Relaxed structures from a DFT study of a free-standing (010) film of 4 cation layers cut from antipolar orthorhombic (Pbca) HfO2; indexed on a 10.0 × 5.2 × 5.0 Å cell, bare

They can include metastable forms, forms that only their symmetry keeps from distorting, and reference structures, such as a clean host or a free molecule. Many lattices were held, and may come from another functional. Learned potentials proposed many of the starting structures, and made any amorphous part.

A film (16 Hf and 32 O atoms), relaxed in r2SCAN+rVV10:
48
Lattice="5.0416 0 0 0 9.9764 0 0 0 23.9" pbc="T T F"
O 2.426 4.881 7.017
O 0.041 9.869 7.017
O 2.404 2.132 7.069
O 0.062 7.12 7.069
Hf 1.194 1.027 8.089
Hf 1.272 6.015 8.09
Hf 3.228 3.509 8.194
Hf 4.28 8.497 8.194
O 4.698 2.18 8.789
O 2.809 7.169 8.79
O 4.881 4.794 9.142
O 2.627 9.783 9.141
O 2.348 4.827 9.599
O 0.118 9.815 9.599
O 2.158 2.346 9.74
O 0.307 7.334 9.739
Hf 3.781 1.132 10.41
Hf 3.727 6.12 10.409
Hf 1.099 3.827 10.852
Hf 1.368 8.814 10.852
O 4.363 2.847 11.394
O 3.145 7.835 11.395
O 2.541 0.259 11.896
O 4.967 5.248 11.897
O 0.02 0.259 12.004
O 2.446 5.248 12.004
O 1.843 2.848 12.506
O 0.624 7.835 12.505
Hf 3.62 3.827 13.047
Hf 3.889 8.815 13.048
Hf 1.26 1.133 13.491
Hf 1.206 6.121 13.491
O 4.679 2.348 14.16
O 2.828 7.336 14.161
O 4.869 4.829 14.301
O 2.639 9.817 14.301
O 2.36 4.795 14.758
O 0.106 9.784 14.759
O 2.177 2.182 15.11
O 0.288 7.171 15.11
Hf 0.707 3.511 15.706
Hf 1.759 8.5 15.706
Hf 3.714 1.03 15.811
Hf 3.793 6.018 15.811
O 4.923 2.136 16.831
O 2.585 7.124 16.832
O 4.949 4.886 16.882
O 2.56 9.873 16.883

A film (16 Hf and 32 O atoms), relaxed in r2SCAN+rVV10:
48
Lattice="5.0416 0 0 0 9.9764 0 0 0 23.9" pbc="T T F"
O 4.899 4.968 6.987
O 2.663 9.956 6.986
O 2.23 2.805 7.225
O 0.291 7.793 7.224
Hf 3.759 3.775 8.014
Hf 3.803 8.763 8.013
Hf 1.588 1.214 8.177
Hf 0.933 6.202 8.177
O 4.714 2.124 8.621
O 2.85 7.112 8.621
O 2.388 4.816 9.256
O 0.133 9.804 9.256
O 4.923 4.813 9.502
O 2.639 9.802 9.501
O 2.162 2.23 9.915
O 0.36 7.218 9.915
Hf 3.944 1.158 10.438
Hf 3.618 6.146 10.438
Hf 1.224 3.841 10.8
Hf 1.298 8.829 10.8
O 4.478 2.893 11.34
O 3.086 7.881 11.341
O 0.166 0.273 11.817
O 2.356 5.262 11.817
O 2.687 0.274 12.083
O 4.877 5.262 12.084
O 1.957 2.893 12.56
O 0.565 7.881 12.56
Hf 3.745 3.84 13.1
Hf 3.819 8.829 13.1
Hf 1.424 1.158 13.462
Hf 1.098 6.146 13.463
O 4.683 2.23 13.985
O 2.882 7.218 13.985
O 2.403 4.813 14.398
O 0.119 9.801 14.399
O 4.91 4.815 14.644
O 2.654 9.804 14.644
O 2.193 2.124 15.279
O 0.33 7.111 15.28
Hf 4.11 1.214 15.724
Hf 3.454 6.202 15.723
Hf 1.24 3.775 15.887
Hf 1.284 8.763 15.887
O 4.751 2.805 16.676
O 2.814 7.794 16.676
O 2.381 4.967 16.914
O 0.144 9.956 16.914

A film (16 Hf and 32 O atoms), relaxed in r2SCAN+rVV10:
48
Lattice="5.0416 0 0 0 9.9764 0 0 0 24.3" pbc="T T F"
O 1.799 6.749 7.012
O 1.552 9.594 7.117
O 4.563 4.639 7.154
O 2.251 2.462 7.261
Hf 2.615 8.186 8.004
Hf 0.569 5.863 8.237
Hf 3.438 3.556 8.305
Hf 1.376 1.09 8.381
O 4.159 7.133 8.822
O 4.784 2.22 9.005
O 2.105 4.823 9.259
O 2.729 9.812 9.443
O 1.666 7.357 9.661
O 0.234 9.852 9.756
O 4.645 4.804 9.885
O 2.286 2.325 9.971
Hf 3.927 1.108 10.636
Hf 3.281 6.15 10.616
Hf 1.069 3.71 10.908
Hf 1.465 8.921 11.04
O 3.359 7.893 11.608
O 4.451 2.817 11.671
O 1.835 5.357 11.824
O 2.632 0.288 12.087
O 0.111 0.288 12.213
O 4.356 5.356 12.476
O 1.93 2.817 12.629
O 0.838 7.892 12.692
Hf 3.986 8.921 13.26
Hf 3.59 3.709 13.392
Hf 1.407 1.108 13.665
Hf 0.76 6.15 13.684
O 4.807 2.325 14.329
O 2.124 4.804 14.416
O 2.755 9.852 14.545
O 4.188 7.357 14.639
O 0.209 9.812 14.857
O 4.626 4.823 15.041
O 2.264 2.22 15.295
O 1.639 7.133 15.478
Hf 3.897 1.09 15.92
Hf 0.918 3.556 15.996
Hf 3.091 5.863 16.063
Hf 0.095 8.186 16.296
O 4.771 2.463 17.039
O 2.042 4.639 17.146
O 4.075 9.595 17.184
O 4.321 6.749 17.288
